Relaxed point defects in AlTiN2 (P4/mmm)

Each is one defect in a periodic cell, named by the atoms that it adds and removes. Nearby atoms may have rearranged, and its site needn't be the most stable one. Unless it was free, the lattice is the bulk crystal's, which may come from another functional.

One interstitial He atom (Al20HeN40Ti20), relaxed in r2SCAN with the lattice free:
81
Lattice="-8.798 -2.9227 0 -2.9428 8.7984 0 2.9276 5.8606 -8.4551" pbc="T T T"
Al -2.942 5.857 -8.446
Al -0.001 5.865 -8.446
Al -5.873 8.811 -8.44
Al -0.013 11.709 -8.44
He -5.871 4.399 -7.376
N -2.927 2.925 -6.337
Ti -7.411 4.435 -6.276
Ti -4.33 4.364 -6.276
Ti -1.481 4.393 -6.338
Ti 1.475 4.393 -6.329
N 0.001 5.848 -6.335
N -2.944 5.873 -6.335
Ti -7.354 7.329 -6.329
Ti -4.418 7.329 -6.329
Ti -1.462 7.328 -6.338
N -8.811 8.807 -6.341
N -5.872 8.79 -6.341
N -2.955 8.796 -6.349
N -0.016 8.796 -6.337
Ti -1.464 10.23 -6.341
Ti -7.33 10.268 -6.329
Ti -4.422 10.289 -6.341
N -2.931 11.724 -6.349
N -5.872 2.883 -6.188
N -5.869 5.915 -6.188
N -7.347 1.448 -4.221
N -4.384 1.45 -4.218
Al -5.866 2.921 -4.214
Al -2.928 2.925 -4.204
Al 0.003 2.923 -4.222
N -7.367 4.401 -4.211
N -4.374 4.398 -4.211
N -1.465 4.397 -4.228
Al -0.007 5.849 -4.233
Al -8.813 5.873 -4.204
Al -5.875 5.878 -4.214
Al -2.936 5.873 -4.233
N -7.357 7.349 -4.218
N -1.478 7.324 -4.228
N -4.394 7.35 -4.221
Al -8.806 8.798 -4.237
Al -5.878 8.799 -4.237
Al -2.946 8.799 -4.222
N -4.409 10.268 -4.233
N -1.477 10.252 -4.233
N -5.875 0.009 -2.127
Ti -4.407 1.437 -2.115
Ti -7.328 1.482 -2.129
Ti -1.521 1.47 -2.13
N -8.789 2.928 -2.116
N -5.867 2.943 -2.122
N -2.941 2.933 -2.126
N -0.006 2.916 -2.125
Ti -7.361 4.409 -2.118
Ti -4.38 4.389 -2.118
Ti -1.483 4.436 -2.134
N -8.8 5.866 -2.126
N -5.874 5.856 -2.122
N -2.952 5.87 -2.116
Ti -10.22 7.328 -2.13
Ti -4.413 7.317 -2.129
Ti -1.46 7.286 -2.134
Ti -7.334 7.361 -2.115
N -5.866 8.79 -2.127
N -2.937 8.806 -2.125
N -7.245 -1.472 -0.052
Al -8.812 0.092 -0.145
N -1.554 1.472 -0.052
Al -2.929 8.706 -0.145
N -7.351 1.467 -0.002
N -4.425 1.464 -0.003
Al -5.873 2.934 0.001
Al -2.945 2.917 -0.021
N -10.273 4.4 -0.006
N -7.342 4.403 -0.002
N -4.399 4.396 -0.002
N -1.468 4.399 -0.006
Al -8.796 5.881 -0.021
Al -5.868 5.865 0.001
N -7.316 7.335 -0.003
N -4.39 7.331 -0.002
